Relaxed structures from a DFT study of the aqueous oxidation of the Si-H bond of Si(SiH3)F2-H (a cluster model of silicon) by peracetic acid; 3 further explicit waters, multistep oxidation

They can include metastable forms and fragments. Learned potentials proposed many of the starting structures.

The reactants' complex (2 C, 2 F, 14 H, 6 O and 2 Si atoms, singlet), relaxed in B3LYP-D4 in a continuum of water:
26
pbc="F F F"
F -0.622 0.402 -1.234
Si 0.683 1.224 -1.739
F 0.013 2.19 -2.88
Si 2.216 -0.162 -2.843
H 1.114 2.176 -0.704
O 0.179 0.506 2.291
O -0.632 1.503 1.666
C -1.863 1.06 1.328
C -2.673 2.174 0.741
O -2.244 -0.079 1.508
O 1.651 -0.256 0.239
O 0.913 -2.809 0.126
O -1.083 -2.577 1.973
H 1.817 -1.579 -2.662
H 3.569 0.055 -2.273
H 2.244 0.156 -4.294
H -0.703 -2.643 2.862
H -3.346 2.555 1.526
H -2.039 2.995 0.384
H -3.286 1.772 -0.077
H 0.775 0.222 1.526
H 2.6 -0.198 0.432
H 0.161 -2.783 0.773
H 1.441 -1.232 0.16
H -1.396 -1.649 1.899
H 0.51 -3.024 -0.729

The products' complex (2 C, 2 F, 14 H, 6 O and 2 Si atoms, singlet), relaxed in B3LYP-D4 in a continuum of water:
26
pbc="F F F"
F 0.875 0.641 1.618
Si 1.142 1.782 0.502
F 1.657 3.022 1.407
Si 2.803 1.16 -1.021
H -1.136 2.157 0.307
O -0.256 2.169 -0.203
O 0.574 -1.326 -0.92
C 0.305 -1.995 0.186
C 1.497 -2.701 0.761
O -0.816 -2.041 0.691
O -2.542 1.988 1.001
O -3.01 -0.529 0.084
O -1.299 0.159 -1.975
H 3.746 2.297 -1.168
H 3.53 -0.021 -0.499
H 2.182 0.857 -2.331
H -0.968 0.996 -1.592
H 2.327 -1.988 0.878
H 1.829 -3.477 0.053
H 1.248 -3.16 1.724
H -2.796 1.06 0.767
H -2.468 2.002 1.968
H -2.27 -1.138 0.33
H -3.83 -1.037 0.179
H -0.227 -0.834 -1.311
H -2.095 -0.043 -1.436

An intermediate (2 C, 2 F, 14 H, 6 O and 2 Si atoms, singlet), relaxed in B3LYP-D4 in a continuum of water:
26
pbc="F F F"
F 2.102 -1.483 0.277
Si 2.348 0.019 0.958
F 3.978 -0.364 1.296
Si 2.907 1.72 -0.574
H 2.001 0.15 2.395
O 0.503 0.372 0.795
O 0.116 0.37 -0.595
C -0.972 1.122 -0.846
C -1.285 1.125 -2.312
O -1.601 1.702 0.017
O -3.407 -0.369 1.021
O -1.151 -1.345 1.771
O -0.132 -3.215 0.337
H 1.858 2.766 -0.701
H 4.172 2.394 -0.172
H 3.134 1.139 -1.927
H -0.498 -0.616 1.472
H -2.337 0.833 -2.444
H -1.168 2.156 -2.682
H -0.63 0.453 -2.879
H -2.085 -1.024 1.495
H -4.028 -0.193 1.746
H -3.104 0.509 0.72
H -0.544 -3.332 -0.534
H 0.703 -2.737 0.164
H -0.878 -2.153 1.204
